Relaxed structures from a DFT study of TiF adsorbed on Si-terminated C49-TiSi2(021) (axes a < c < b)

They can include metastable forms and reference structures, such as a clean host or a free molecule. Learned potentials proposed many of the starting structures, and made any amorphous part.

A slab (FSi60Ti31), relaxed in rev-vdW-DF2 with the first 50 atoms held:
92
Lattice="11.7086 0 0 -1.6479 11.592 0 0 0 25" pbc="T T F"
Si 1.822 2.099 6
Si 10.859 4.418 6
Si 8.188 6.736 6
Si 5.517 9.055 6
Si 2.845 11.373 6
Si 8.806 2.053 6.371
Si 6.135 4.371 6.371
Si 3.464 6.689 6.371
Si 0.793 9.008 6.371
Si 9.83 11.326 6.371
Ti 7.108 0.096 7.026
Ti 4.437 2.414 7.026
Ti 1.766 4.732 7.026
Ti -0.906 7.051 7.026
Ti 8.132 9.369 7.026
Ti 11.299 2.226 7.299
Ti 8.627 4.544 7.299
Ti 5.956 6.863 7.299
Ti 3.285 9.181 7.299
Ti 0.614 11.499 7.299
Si 9.6 0.269 7.954
Si 6.929 2.587 7.954
Si 4.258 4.906 7.954
Si 1.586 7.224 7.954
Si -1.085 9.543 7.954
Si 4.876 0.222 8.325
Si 2.205 2.541 8.325
Si -0.466 4.859 8.325
Si 8.571 7.177 8.325
Si 5.9 9.496 8.325
Si 0.732 0.844 9.162
Si 9.77 3.162 9.162
Si 7.098 5.481 9.162
Si 4.427 7.799 9.162
Si 1.756 10.117 9.162
Si 7.717 0.797 9.533
Si 5.045 3.115 9.533
Si 2.374 5.434 9.533
Si -0.297 7.752 9.533
Si 8.74 10.07 9.533
Ti 3.347 1.158 10.188
Ti 0.676 3.477 10.188
Ti 9.713 5.795 10.188
Ti 7.042 8.114 10.188
Ti 4.371 10.432 10.188
Ti 10.209 0.97 10.46
Ti 7.538 3.289 10.46
Ti 4.866 5.607 10.46
Ti 2.195 7.926 10.46
Ti -0.476 10.244 10.46
Si 5.837 1.343 11.129
Si 3.172 3.655 11.134
Si 0.508 5.968 11.129
Si 9.538 8.285 11.123
Si 6.86 10.609 11.123
Si 1.149 1.324 11.53
Si 10.19 3.634 11.516
Si 7.503 5.949 11.509
Si 4.834 8.266 11.509
Si 2.164 10.601 11.516
Si 8.712 1.955 12.318
Si 6.041 4.269 12.331
Si 3.376 6.582 12.331
Si 0.71 8.9 12.318
Si 9.738 11.221 12.327
Si 7.635 8.797 12.74
Si 3.916 1.825 12.806
Si 1.255 4.134 12.806
Si 10.318 6.452 12.787
Si 4.936 11.124 12.787
Ti 8.59 4.492 13.338
Ti 3.238 9.137 13.338
Ti 11.244 2.152 13.372
Ti 5.924 6.826 13.363
Ti 0.548 11.435 13.372
Ti 6.457 2.054 13.605
Ti 3.792 4.369 13.613
Ti 1.125 6.682 13.605
Ti 10.204 8.973 13.55
Ti 7.448 11.365 13.55
Si 4.786 0.131 14.362
Si 2.131 2.455 14.376
Si -0.544 4.757 14.362
Si 8.492 6.946 14.368
Si 5.682 9.386 14.369
Si 8.873 2.152 14.642
Si 0.882 9.088 14.642
Si 6.228 4.473 14.65
Si 3.552 6.795 14.65
Si 9.83 11.326 14.677
Ti 7.981 9.195 15.381
F 8.223 9.469 17.13

A slab (FSi60Ti31), relaxed in rev-vdW-DF2 with the first 50 atoms held:
92
Lattice="11.7086 0 0 -1.6479 11.592 0 0 0 25" pbc="T T F"
Si 1.822 2.099 6
Si 10.859 4.418 6
Si 8.188 6.736 6
Si 5.517 9.055 6
Si 2.845 11.373 6
Si 8.806 2.053 6.371
Si 6.135 4.371 6.371
Si 3.464 6.689 6.371
Si 0.793 9.008 6.371
Si 9.83 11.326 6.371
Ti 7.108 0.096 7.026
Ti 4.437 2.414 7.026
Ti 1.766 4.732 7.026
Ti -0.906 7.051 7.026
Ti 8.132 9.369 7.026
Ti 11.299 2.226 7.299
Ti 8.627 4.544 7.299
Ti 5.956 6.863 7.299
Ti 3.285 9.181 7.299
Ti 0.614 11.499 7.299
Si 9.6 0.269 7.954
Si 6.929 2.587 7.954
Si 4.258 4.906 7.954
Si 1.586 7.224 7.954
Si -1.085 9.543 7.954
Si 4.876 0.222 8.325
Si 2.205 2.541 8.325
Si -0.466 4.859 8.325
Si 8.571 7.177 8.325
Si 5.9 9.496 8.325
Si 0.732 0.844 9.162
Si 9.77 3.162 9.162
Si 7.098 5.481 9.162
Si 4.427 7.799 9.162
Si 1.756 10.117 9.162
Si 7.717 0.797 9.533
Si 5.045 3.115 9.533
Si 2.374 5.434 9.533
Si -0.297 7.752 9.533
Si 8.74 10.07 9.533
Ti 3.347 1.158 10.188
Ti 0.676 3.477 10.188
Ti 9.713 5.795 10.188
Ti 7.042 8.114 10.188
Ti 4.371 10.432 10.188
Ti 10.209 0.97 10.46
Ti 7.538 3.289 10.46
Ti 4.866 5.607 10.46
Ti 2.195 7.926 10.46
Ti -0.476 10.244 10.46
Si 5.843 1.336 11.134
Si 3.179 3.65 11.129
Si 0.501 5.966 11.123
Si 9.531 8.291 11.123
Si 6.861 10.617 11.129
Si 1.152 1.315 11.516
Si 10.175 3.631 11.509
Si 7.505 5.947 11.509
Si 4.834 8.281 11.516
Si 2.172 10.597 11.531
Si 8.712 1.949 12.331
Si 6.046 4.263 12.331
Si 3.379 6.58 12.318
Si 0.7 8.901 12.327
Si 9.734 11.227 12.318
Si 10.305 6.477 12.739
Si 3.926 1.815 12.806
Si 1.28 4.134 12.787
Si 7.607 8.804 12.788
Si 4.939 11.097 12.806
Ti 11.26 2.172 13.338
Ti 5.908 6.817 13.338
Ti 8.593 4.505 13.362
Ti 3.219 9.116 13.372
Ti 0.558 11.426 13.372
Ti 6.463 2.05 13.613
Ti 3.795 4.363 13.606
Ti 1.166 6.655 13.552
Ti 10.12 9.046 13.552
Ti 7.48 11.327 13.606
Si 4.802 0.137 14.375
Si 2.127 2.438 14.361
Si -0.547 4.626 14.368
Si 8.352 7.065 14.368
Si 5.809 9.404 14.361
Si 3.553 6.769 14.642
Si 9.896 11.426 14.641
Si 8.899 2.153 14.65
Si 6.222 4.476 14.65
Si 0.794 9.009 14.677
Ti 10.651 6.875 15.382
F -0.803 7.166 17.125
